Relaxed structures from a DFT study of MoO2Br adsorbed on Si-terminated tetragonal MoSi2(112) precovered with 12.1 O per nm²

They can include metastable forms and reference structures, such as a clean host or a free molecule. Learned potentials proposed many of the starting structures, and made any amorphous part.

A slab (BrMo25O17Si60, net moment 0.9 μB), relaxed in rev-vdW-DF2 with the first 48 atoms held:
103
Lattice="12.8556 0 0 -3.222 9.6417 0 0 0 25" pbc="T T F"
Si 3.178 3.18 6
Si 9.606 3.18 6
Si -0.039 6.394 6
Si 6.389 6.394 6
Si 3.172 9.608 6
Si 9.6 9.608 6
Si 5.609 2.397 6.673
Si 12.036 2.397 6.673
Si 2.392 5.611 6.673
Si 8.82 5.611 6.673
Si -0.825 8.825 6.673
Si 5.603 8.825 6.673
Mo 1.581 1.583 7.321
Mo 8.009 1.583 7.321
Mo 4.793 4.797 7.321
Mo 11.22 4.797 7.321
Mo 1.576 8.011 7.321
Mo 8.004 8.011 7.321
Si 3.982 0.769 7.968
Si 10.41 0.769 7.968
Si 0.765 3.983 7.968
Si 7.193 3.983 7.968
Si 3.977 7.197 7.968
Si 10.404 7.197 7.968
Si 3.196 3.199 8.641
Si 9.624 3.199 8.641
Si -0.02 6.413 8.641
Si 6.407 6.413 8.641
Si 3.191 9.627 8.641
Si 9.619 9.627 8.641
Mo 5.597 2.385 9.289
Mo 12.024 2.385 9.289
Mo 2.38 5.599 9.289
Mo 8.808 5.599 9.289
Mo -0.836 8.813 9.289
Mo 5.591 8.813 9.289
Si 1.57 1.571 9.937
Si 7.997 1.571 9.937
Si 4.781 4.785 9.937
Si 11.209 4.785 9.937
Si 1.564 7.999 9.937
Si 7.992 7.999 9.937
Si 4 0.787 10.609
Si 10.428 0.787 10.609
Si 0.784 4.001 10.609
Si 7.212 4.001 10.609
Si 3.995 7.215 10.609
Si 10.423 7.215 10.609
Mo 3.204 3.194 11.189
Mo 9.61 3.197 11.195
Mo -0.026 6.43 11.191
Mo 6.399 6.414 11.19
Mo 3.193 9.623 11.24
Mo 9.619 9.626 11.204
Si 5.609 2.427 12.001
Si 12.001 2.405 12.016
Si 2.429 5.571 11.995
Si 8.787 5.632 11.981
Si 5.599 8.805 12.012
Si -0.844 8.809 12.136
Si 1.672 1.688 12.52
Si -1.547 4.886 12.508
Si 4.879 4.905 12.53
Si 1.628 8.084 12.519
Si 8.138 1.637 12.574
Si 8.087 8.075 12.553
Mo 0.819 4.001 13.093
Mo 7.215 4.019 13.111
Mo 10.431 0.745 13.172
Mo 4.038 0.807 13.185
Mo 3.951 7.239 13.188
Mo 10.393 7.193 13.155
Si 6.103 0.513 14.428
O 12.279 0.808 14.585
Si 2.214 5.833 14.569
O 9.117 3.982 14.707
O 0.505 5.517 14.693
O 3.995 8.944 14.724
O 3.948 2.64 14.819
O 5.663 7.05 14.817
Si 5.773 8.785 14.763
Si -2.962 8.995 14.787
Si -0.048 2.459 14.919
Si -0.275 9.087 14.906
Si 9.937 2.522 15.004
Si 5.595 3.193 14.956
Si 2.407 3.352 15.017
Si 6.584 5.608 15.004
Si 9.481 5.65 15.01
Si -0.877 6.482 15.007
O 6.305 1.754 15.514
O 11.422 2.965 15.651
O 8.02 6.065 15.725
O 0.071 7.69 15.72
O -1.672 9.556 15.66
O 2.792 4.804 15.753
O 1.285 2.526 15.948
O 5.738 4.508 15.981
O 10.841 5.753 16.017
O 9.21 1.819 16.369
Mo 9.57 0.103 17.032
Br 8.627 8.804 17.256
O 5.215 8.949 17.972

A slab (BrMo25O17Si60, net moment 0.7 μB), relaxed in rev-vdW-DF2 with the first 48 atoms held:
103
Lattice="12.8556 0 0 -3.222 9.6417 0 0 0 25" pbc="T T F"
Si 3.178 3.18 6
Si 9.606 3.18 6
Si -0.039 6.394 6
Si 6.389 6.394 6
Si 3.172 9.608 6
Si 9.6 9.608 6
Si 5.609 2.397 6.673
Si 12.036 2.397 6.673
Si 2.392 5.611 6.673
Si 8.82 5.611 6.673
Si -0.825 8.825 6.673
Si 5.603 8.825 6.673
Mo 1.581 1.583 7.321
Mo 8.009 1.583 7.321
Mo 4.793 4.797 7.321
Mo 11.22 4.797 7.321
Mo 1.576 8.011 7.321
Mo 8.004 8.011 7.321
Si 3.982 0.769 7.968
Si 10.41 0.769 7.968
Si 0.765 3.983 7.968
Si 7.193 3.983 7.968
Si 3.977 7.197 7.968
Si 10.404 7.197 7.968
Si 3.196 3.199 8.641
Si 9.624 3.199 8.641
Si -0.02 6.413 8.641
Si 6.407 6.413 8.641
Si 3.191 9.627 8.641
Si 9.619 9.627 8.641
Mo 5.597 2.385 9.289
Mo 12.024 2.385 9.289
Mo 2.38 5.599 9.289
Mo 8.808 5.599 9.289
Mo -0.836 8.813 9.289
Mo 5.591 8.813 9.289
Si 1.57 1.571 9.937
Si 7.997 1.571 9.937
Si 4.781 4.785 9.937
Si 11.209 4.785 9.937
Si 1.564 7.999 9.937
Si 7.992 7.999 9.937
Si 4 0.787 10.609
Si 10.428 0.787 10.609
Si 0.784 4.001 10.609
Si 7.212 4.001 10.609
Si 3.995 7.215 10.609
Si 10.423 7.215 10.609
Mo 3.204 3.205 11.18
Mo 9.614 3.191 11.201
Mo -0.02 6.424 11.191
Mo 6.399 6.417 11.222
Mo 3.192 9.622 11.197
Mo 9.61 9.62 11.202
Si 5.619 2.363 11.986
Si 12.008 2.387 12.035
Si 2.409 5.592 11.989
Si 8.805 5.597 12.009
Si 5.584 8.822 12.013
Si -0.815 8.809 12.136
Si 1.727 1.654 12.493
Si -1.508 4.845 12.496
Si 4.83 4.898 12.506
Si 1.644 8.109 12.55
Si 8.127 1.65 12.579
Si 8.112 8.07 12.559
Mo 0.852 3.958 13.09
Mo 10.442 7.148 13.117
Mo 10.421 0.738 13.185
Mo 4.1 0.795 13.185
Mo 7.169 4.032 13.153
Mo 3.945 7.25 13.187
Si 5.593 2.673 14.519
Si 2.254 5.781 14.559
Si 6.802 5.98 14.56
Si -2.569 9.059 14.631
O 12.444 0.731 14.652
O 9.094 3.971 14.727
O 0.547 5.439 14.679
O 3.893 2.484 14.817
O 5.668 7.177 14.788
O 3.94 8.948 14.764
Si 5.692 8.954 14.832
Si -0.026 2.41 14.935
Si 9.92 2.504 15.017
Si 2.414 3.3 15.021
Si 9.538 5.622 14.951
Si -0.867 6.386 14.984
Si 5.805 0.268 15.078
Si 0.204 9.047 15.347
O 11.424 2.899 15.639
O 8.075 6.22 15.58
O -1.36 9.607 15.62
O 6.364 1.733 15.66
O 2.898 4.746 15.714
O 0.004 7.49 15.826
O 1.281 2.546 15.986
O 10.853 5.645 15.986
O 1.552 9.395 16.274
O 9.175 1.863 16.401
Mo 9.38 0.19 17.197
Br 8.329 8.879 17.661
O 4.869 9.141 18.012
